Relaxed structures: Pnma TiSi(001) on Fm-3m Cu(111)

2 cells of TiSi(001) on 9 of Cu(111), with [010] along [10-1]; the film is strained by +4.4% and +0.9% in the plane and −1.1% along its normal. The learned potential PET-MAD placed the film on the substrate, for up to three pairs of terminations. DFT then relaxed up to 6 Å on each side of the interface, with the rest of the substrate held and the rest of the film rigid, and the same atoms of each slab alone.

The interface (54 Cu, 20 Si and 20 Ti atoms), relaxed in r2SCAN+rVV10:
94
Lattice="7.5718 0 0 -3.7859 6.5574 0 0 0 36" pbc="T T F"
Cu 1.262 0.724 6.559
Cu 3.786 0.724 6.559
Cu 6.31 0.724 6.559
Cu 0.001 2.909 6.559
Cu 2.524 2.909 6.559
Cu 5.048 2.909 6.559
Cu -1.261 5.095 6.559
Cu 1.262 5.095 6.559
Cu 3.786 5.095 6.559
Cu 0 1.452 8.586
Cu 2.524 1.452 8.586
Cu 5.048 1.452 8.586
Cu -1.262 3.638 8.586
Cu 1.262 3.638 8.586
Cu 3.786 3.638 8.586
Cu -2.524 5.824 8.586
Cu 0 5.824 8.586
Cu 2.524 5.824 8.586
Cu 0.005 0.002 10.619
Cu 2.529 0.002 10.619
Cu 5.053 0.002 10.619
Cu -1.257 2.188 10.619
Cu 1.267 2.188 10.619
Cu 3.791 2.188 10.619
Cu -2.519 4.374 10.619
Cu 0.005 4.374 10.619
Cu 2.529 4.374 10.619
Cu 0.007 2.889 12.645
Cu 2.557 2.89 12.636
Cu 5.03 2.889 12.636
Cu -1.272 5.115 12.639
Cu 1.289 5.117 12.637
Cu 1.251 0.748 12.729
Cu 3.795 0.733 12.692
Cu 6.337 0.75 12.731
Cu 3.794 5.101 12.674
Cu -1.315 3.599 14.553
Cu 1.324 3.603 14.552
Cu 3.792 3.638 14.729
Cu 0.005 5.783 14.653
Cu -2.549 5.859 14.742
Cu 2.561 5.857 14.744
Cu 2.518 1.464 14.799
Cu 5.065 1.46 14.799
Cu 0.006 1.515 15.119
Cu 0.007 4.005 16.404
Cu -2.385 4.259 16.693
Cu 2.4 4.257 16.695
Cu -1.171 6.481 16.708
Cu 1.187 6.479 16.707
Cu 3.794 2.159 16.855
Cu 3.793 6.372 17.056
Cu 1.317 2.001 17.415
Cu 6.275 2.002 17.415
Si -1.987 5.844 18.699
Si 2.001 5.845 18.7
Ti 3.793 4.03 18.801
Ti 0.008 4.144 18.779
Ti 3.793 0.695 19.667
Si 1.886 2.533 19.692
Si 5.705 2.533 19.69
Ti 0.009 0.716 19.809
Ti -1.897 4.868 21.089
Ti 1.917 4.869 21.09
Si 3.796 3.015 21.175
Si 0.009 3.06 21.174
Si 0.01 6.352 22.126
Ti 1.891 1.592 22.237
Ti 5.699 1.591 22.238
Si 3.796 6.335 22.175
Ti 0.011 3.973 23.551
Ti 3.796 3.969 23.554
Si -1.882 5.785 23.603
Si 1.904 5.785 23.603
Si 1.902 2.506 24.646
Si 5.688 2.506 24.646
Ti 0.004 0.689 24.709
Ti 3.79 0.689 24.709
Si 0.008 3.067 26.048
Si 3.793 3.067 26.048
Ti -1.883 4.881 26.016
Ti 1.903 4.881 26.016
Ti 1.903 1.583 27.126
Ti 5.689 1.583 27.126
Si 0.008 6.327 27.107
Si 3.794 6.327 27.107
Ti 0.007 3.923 28.446
Ti 3.793 3.923 28.446
Si -1.889 5.774 28.63
Si 1.897 5.774 28.63
Ti 0.003 0.895 29.449
Ti 3.789 0.895 29.449
Si 1.898 2.562 29.536
Si 5.684 2.562 29.536

The strained slab of Pnma TiSi(001) alone (20 Si and 20 Ti atoms), relaxed in r2SCAN+rVV10:
40
Lattice="7.5718 0 0 -3.7859 6.5574 0 0 0 24" pbc="T T F"
Ti 0.011 4.17 6.646
Ti 3.797 4.17 6.646
Si -1.881 5.826 6.568
Si 1.905 5.826 6.568
Si 1.904 2.535 7.455
Si 5.69 2.535 7.455
Ti 0.011 0.632 7.671
Ti 3.796 0.632 7.671
Si 0.009 3.026 9.005
Si 3.795 3.026 9.006
Ti -1.884 4.841 8.998
Ti 1.902 4.841 8.998
Ti 1.901 1.585 10.075
Ti 5.687 1.585 10.075
Si 0.009 6.327 10.058
Si 3.795 6.327 10.058
Ti 0.01 3.951 11.413
Ti 3.796 3.951 11.413
Si -1.883 5.772 11.479
Si 1.903 5.772 11.479
Si 1.902 2.493 12.522
Si 5.688 2.493 12.522
Ti 0.003 0.676 12.585
Ti 3.789 0.676 12.585
Si 0.007 3.054 13.923
Si 3.793 3.054 13.923
Ti -1.884 4.868 13.892
Ti 1.902 4.868 13.892
Ti 1.902 1.57 15.002
Ti 5.688 1.57 15.002
Si 0.007 6.314 14.983
Si 3.793 6.314 14.983
Ti 0.006 3.91 16.321
Ti 3.792 3.91 16.321
Si -1.889 5.761 16.505
Si 1.897 5.761 16.505
Ti 0.002 0.881 17.324
Ti 3.788 0.881 17.324
Si 1.897 2.549 17.412
Si 5.683 2.549 17.412
